Relaxed crystal structures

BiMnCrTe4 (R3m), relaxed in r2SCAN+rVV10:
{"group": "R3m", "cell": {"a": 4.145, "c": 39.772}, "sites": [["Mn", "3a", 0, 0, 0], ["Bi", "3a", 0, 0, 0.429], ["Cr", "3a", 0, 0, 0.5824], ["Te", "3a", 0, 0, 0.705], ["Te", "3a", 0, 0, 0.1411], ["Te", "3a", 0, 0, 0.2901], ["Te", "3a", 0, 0, 0.8816]]}

MnVTe2 (P-3m1), relaxed in r2SCAN+rVV10:
{"group": "P-3m1", "cell": {"a": 4.156, "c": 6.233}, "sites": [["Mn", "1a", 0, 0, 0], ["V", "1b", 0, 0, 0.5], ["Te", "2d", "1/3", "2/3", 0.2574]]}

BiMnMoTe4 (R3m), relaxed in r2SCAN+rVV10:
{"group": "R3m", "cell": {"a": 4.175, "c": 40.516}, "sites": [["Mn", "3a", 0, 0, 0], ["Bi", "3a", 0, 0, 0.4265], ["Mo", "3a", 0, 0, 0.5814], ["Te", "3a", 0, 0, 0.704], ["Te", "3a", 0, 0, 0.1372], ["Te", "3a", 0, 0, 0.2901], ["Te", "3a", 0, 0, 0.8796]]}
